Relaxed crystal structures

In2TiTe4 (I-4), relaxed in r2SCAN+rVV10:
{"group": "I-4", "cell": {"a": 6.272, "c": 12.518}, "sites": [["Ti", "2a", 0, 0, 0], ["In", "2b", 0, 0, 0.5], ["In", "2c", 0, 0.5, 0.25], ["Te", "8g", 0.2694, 0.2219, 0.134]]}

In2Zr5Te8 (C2/m), relaxed in r2SCAN+rVV10:
{"group": "C2/m", "cell": {"a": 13.687, "b": 7.944, "c": 7.959, "beta": 91.09}, "sites": [["Zr", "2a", 0, 0, 0], ["Zr", "2b", 0, 0.5, 0], ["Zr", "4e", 0.25, 0.25, 0], ["Zr", "2c", 0, 0, 0.5], ["In", "4f", 0.25, 0.25, 0.5], ["Te", "4i", 0.1647, 0, 0.2266], ["Te", "4i", 0.6678, 0, 0.2194], ["Te", "8j", 0.4228, 0.2509, 0.2358]]}

Ca2InThTe4 (I4/mmm), relaxed in r2SCAN+rVV10:
{"group": "I4/mmm", "cell": {"a": 6.361, "c": 12.876}, "sites": [["Th", "2a", 0, 0, 0], ["In", "2b", 0, 0, 0.5], ["Ca", "4d", 0, 0.5, 0.25], ["Te", "4c", 0, 0.5, 0], ["Te", "4e", 0, 0, 0.2456]]}

In14NbTe14 (P-1), relaxed in r2SCAN+rVV10:
{"group": "P-1", "cell": {"a": 8.827, "b": 11.34, "c": 11.405, "alpha": 60.66, "beta": 87.74, "gamma": 86.27}, "sites": [["In", "2i", 0.3238, 0.8506, 0.7179], ["In", "2i", 0.3343, 0.579, 0.1367], ["In", "2i", 0.3412, 0.2728, 0.5646], ["In", "2i", 0.3467, 0.7028, 0.427], ["In", "2i", 0.3509, 0.4008, 0.8651], ["In", "2i", 0.3621, 0.1354, 0.2617], ["In", "2i", 0.3736, 0.9362, 0.9854], ["Nb", "1a", 0, 0, 0], ["Te", "2i", 0.1246, 0.7869, 0.946], ["Te", "2i", 0.1839, 0.5217, 0.3827], ["Te", "2i", 0.1953, 0.2158, 0.8139], ["Te", "2i", 0.1956, 0.0942, 0.504], ["Te", "2i", 0.1956, 0.9453, 0.2268], ["Te", "2i", 0.1967, 0.3815, 0.0956], ["Te", "2i", 0.1978, 0.6513, 0.6717]]}

Ni8In4TaTe8 (P63/mmc), relaxed in r2SCAN+rVV10:
{"group": "P6_3/mmc", "cell": {"a": 7.876, "c": 15.884}, "sites": [["Ta", "2a", 0, 0, 0], ["Ni", "4e", 0, 0, 0.1625], ["Ni", "12k", 0.5032, 0.0064, 0.1659], ["In", "2c", "1/3", "2/3", 0.25], ["In", "6h", 0.8348, 0.6696, 0.25], ["Te", "12k", 0.1714, 0.3428, 0.0941], ["Te", "4f", "1/3", "2/3", 0.9088]]}

Ni14In7WTe14 (P63/m), relaxed in r2SCAN+rVV10:
{"group": "P6_3/m", "cell": {"a": 10.316, "c": 15.767}, "sites": [["W", "2b", 0, 0, 0], ["Ni", "4e", 0, 0, 0.1647], ["Ni", "12i", 0.2878, 0.86, 0.1626], ["Ni", "12i", 0.7113, 0.1423, 0.1637], ["In", "6h", 0.8084, 0.7581, 0.25], ["In", "6h", 0.5196, 0.9014, 0.25], ["In", "2d", "2/3", "1/3", 0.25], ["Te", "12i", 0.1954, 0.2447, 0.0911], ["Te", "12i", 0.4736, 0.0973, 0.0899], ["Te", "4f", "1/3", "2/3", 0.092]]}

Ni8In3GaTaTe8 (P63/mmc), relaxed in r2SCAN+rVV10:
{"group": "P6_3/mmc", "cell": {"a": 7.84, "c": 15.841}, "sites": [["Ta", "2a", 0, 0, 0], ["Ni", "4e", 0, 0, 0.1615], ["Ni", "12k", 0.4979, 0.9958, 0.1693], ["Ga", "2c", "1/3", "2/3", 0.25], ["In", "6h", 0.8356, 0.6712, 0.25], ["Te", "12k", 0.1725, 0.345, 0.0942], ["Te", "4f", "1/3", "2/3", 0.9032]]}

Ni12In6TaTe12 (P21/m), relaxed in r2SCAN+rVV10:
{"group": "P2_1/m", "cell": {"a": 7.827, "b": 15.92, "c": 11.731, "beta": 119.99}, "sites": [["Ta", "2a", 0, 0, 0], ["Ni", "4f", -0.0008, 0.1623, -0.0003], ["Ni", "4f", 0.5002, 0.1666, 0.0016], ["Ni", "4f", -0.005, 0.1655, 0.3323], ["Ni", "4f", 0.5041, 0.1646, 0.3353], ["Ni", "4f", -0.0039, 0.1642, 0.6641], ["Ni", "4f", 0.4983, 0.1627, 0.6632], ["In", "2e", 0.3323, 0.25, 0.113], ["In", "2e", 0.8338, 0.25, 0.1102], ["In", "2e", 0.3335, 0.25, 0.4465], ["In", "2e", 0.833, 0.25, 0.4447], ["In", "2e", 0.3285, 0.25, 0.7705], ["In", "2e", 0.8308, 0.25, 0.7769], ["Te", "4f", 0.1726, 0.0935, 0.2306], ["Te", "4f", 0.1709, 0.0935, 0.8844], ["Te", "4f", 0.6543, 0.0929, 0.8842], ["Te", "4f", 0.6649, 0.0923, 0.2213], ["Te", "4f", 0.1629, 0.0927, 0.5529], ["Te", "4f", 0.6685, 0.0908, 0.5565]]}

Ni8In4MoTe8 (P63/mmc), relaxed in r2SCAN+rVV10:
{"group": "P6_3/mmc", "cell": {"a": 7.826, "c": 15.937}, "sites": [["Mo", "2a", 0, 0, 0], ["Ni", "4e", 0, 0, 0.1676], ["Ni", "12k", 0.5031, 0.0062, 0.1635], ["In", "2c", "1/3", "2/3", 0.25], ["In", "6h", 0.8315, 0.663, 0.25], ["Te", "12k", 0.168, 0.336, 0.0948], ["Te", "4f", "1/3", "2/3", 0.9116]]}

Ni12In6TaTe12 (P-1), relaxed in r2SCAN+rVV10:
{"group": "P-1", "cell": {"a": 7.834, "b": 15.875, "c": 11.694, "alpha": 90.1, "beta": 119.9, "gamma": 89.81}, "sites": [["Ta", "2i", 0.0003, 0.0003, 0.3369], ["Ni", "2i", -0.004, 0.1677, -0.0016], ["Ni", "2i", 0.5024, 0.1671, -0.0019], ["Ni", "2i", -0.0024, 0.1652, 0.3316], ["Ni", "2i", 0.4976, 0.1683, 0.3328], ["Ni", "2i", -0.005, 0.1651, 0.6653], ["Ni", "2i", 0.5106, 0.17, 0.6723], ["Ni", "2i", -0.0017, 0.3394, 0.0004], ["Ni", "2i", 0.5005, 0.3395, 0.0004], ["Ni", "2i", -0.0048, 0.3385, 0.3313], ["Ni", "2i", 0.5, 0.3399, 0.3334], ["Ni", "2i", 0.0004, 0.3382, 0.6663], ["Ni", "2i", 0.4987, 0.3376, 0.6663], ["In", "2i", 0.3311, 0.2572, 0.1095], ["In", "2i", 0.8315, 0.2531, 0.1099], ["In", "2i", 0.329, 0.2568, 0.4411], ["In", "2i", 0.8305, 0.2537, 0.4431], ["In", "2i", 0.3327, 0.2545, 0.78], ["In", "2i", 0.8368, 0.2548, 0.7791], ["Te", "2i", 0.1687, 0.0944, 0.2184], ["Te", "2i", 0.1706, 0.0952, 0.893], ["Te", "2i", 0.6702, 0.0933, 0.8901], ["Te", "2i", 0.6579, 0.0955, 0.2198], ["Te", "2i", 0.1851, 0.0995, 0.5624], ["Te", "2i", 0.6563, 0.0948, 0.551], ["Te", "2i", 0.165, 0.4116, 0.2225], ["Te", "2i", 0.1657, 0.4111, 0.889], ["Te", "2i", 0.6651, 0.411, 0.8883], ["Te", "2i", 0.665, 0.4119, 0.2223], ["Te", "2i", 0.1655, 0.4106, 0.5549], ["Te", "2i", 0.6669, 0.4105, 0.5563]]}

Ni12In6TaTe12 (P21), relaxed in r2SCAN+rVV10:
{"group": "P2_1", "cell": {"a": 7.892, "b": 15.819, "c": 11.864, "beta": 119.8}, "sites": [["Ta", "2a", 0.3359, 0.0742, 0.4423], ["Ni", "2a", -0.0063, 0.1695, -0.0052], ["Ni", "2a", 0.5058, 0.1668, 0.0049], ["Ni", "2a", 0.0066, 0.1553, 0.3355], ["Ni", "2a", 0.4966, 0.1599, 0.3372], ["Ni", "2a", 0.0103, 0.1728, 0.6781], ["Ni", "2a", 0.4955, 0.1597, 0.6622], ["Ni", "2a", 0.0011, 0.3351, 0.0028], ["Ni", "2a", 0.5032, 0.3369, 0.0034], ["Ni", "2a", -0.0023, 0.3366, 0.3348], ["Ni", "2a", 0.501, 0.3331, 0.3327], ["Ni", "2a", 0.0051, 0.3337, 0.6696], ["Ni", "2a", 0.4996, 0.3367, 0.6693], ["In", "2a", 0.3358, 0.2501, 0.1143], ["In", "2a", 0.837, 0.2505, 0.1177], ["In", "2a", 0.3275, 0.2563, 0.4446], ["In", "2a", 0.8359, 0.2459, 0.4433], ["In", "2a", 0.3444, 0.2517, 0.7828], ["In", "2a", 0.8265, 0.2515, 0.7791], ["Te", "2a", 0.1358, 0.0826, 0.1892], ["Te", "2a", 0.1766, 0.0982, 0.8963], ["Te", "2a", 0.6611, 0.0969, 0.8871], ["Te", "2a", 0.6655, 0.0939, 0.224], ["Te", "2a", 0.1556, 0.0856, 0.5757], ["Te", "2a", 0.7147, 0.0842, 0.5823], ["Te", "2a", 0.1672, 0.4044, 0.2234], ["Te", "2a", 0.1696, 0.4044, 0.8913], ["Te", "2a", 0.6682, 0.4062, 0.8918], ["Te", "2a", 0.6661, 0.4065, 0.2232], ["Te", "2a", 0.1673, 0.405, 0.5574], ["Te", "2a", 0.6687, 0.4009, 0.556]]}
